Relaxed surfaces of Ni2CoSe4 (C2/m)

Miller indices refer to the conventional cell with roughly a = 11.6 Å, b = 3.6 Å, c = 6.1 Å, beta = 119.3°. A slab's termination, or an adsorbate's site, needn't be the most stable one. Unless it was free, the lattice is the bulk crystal's, which may come from another functional.

A (20-1) slab with Cl added as an adsorbate (ClCo4Ni8Se16), relaxed in r2SCAN with the first 14 atoms held:
29
Lattice="6.4232 0 0 2.0889 6.9483 0 0 0 22.2703" pbc="T T F"
Se 4.421 0.615 5.756
Se 5.465 4.089 5.756
Se 2.054 3.186 6.11
Se 3.098 6.66 6.11
Ni 6.499 1.876 6.204
Ni 7.543 5.351 6.204
Co 4.234 2.55 7.361
Co 5.278 6.024 7.361
Se 6.206 1.991 8.543
Se 7.25 5.465 8.543
Ni 1.787 3.29 8.558
Ni 2.832 6.764 8.558
Se 2.981 1.045 8.768
Se 4.025 4.519 8.768
Se 2.052 3.202 11
Se 3.089 6.704 10.986
Ni 3.237 0.95 11.228
Ni 4.306 4.49 11.208
Se 6.325 5.74 11.215
Se 5.205 2.295 11.425
Co 0.818 1.706 12.446
Co 1.879 5.179 12.356
Ni 6.026 5.845 13.542
Se 2.962 1.021 13.638
Se 4.036 4.594 13.614
Ni 4.975 2.364 13.739
Se 6.083 0.03 13.969
Se 7.18 3.723 13.978
Cl 4.956 2.373 15.938

A (20-1) slab with H2O added as an adsorbate (Co4H2Ni8OSe16, net moment 0.3 μB), relaxed in r2SCAN with the first 14 atoms held:
31
Lattice="6.4232 0 0 2.0889 6.9483 0 0 0 22.2703" pbc="T T F"
Se 4.421 0.615 5.756
Se 5.465 4.089 5.756
Se 2.054 3.186 6.11
Se 3.098 6.66 6.11
Ni 6.499 1.876 6.204
Ni 7.543 5.351 6.204
Co 4.234 2.55 7.361
Co 5.278 6.024 7.361
Se 6.206 1.991 8.543
Se 7.25 5.465 8.543
Ni 1.787 3.29 8.558
Ni 2.832 6.764 8.558
Se 2.981 1.045 8.768
Se 4.025 4.519 8.768
Se 2.089 3.214 10.992
Se 3.11 6.677 10.984
Ni 3.254 0.943 11.219
Ni 4.327 4.449 11.194
Se 6.338 5.728 11.213
Se 5.248 2.265 11.341
Co 0.825 1.69 12.44
Co 1.901 5.17 12.384
Se 2.957 1.035 13.646
Se 4.044 4.578 13.616
Ni 6.009 5.852 13.567
Ni 4.995 2.359 13.71
Se 6.043 0.031 13.998
Se 7.161 3.728 14.001
O 4.977 2.373 15.879
H 5.274 1.486 16.127
H 5.712 2.958 16.111
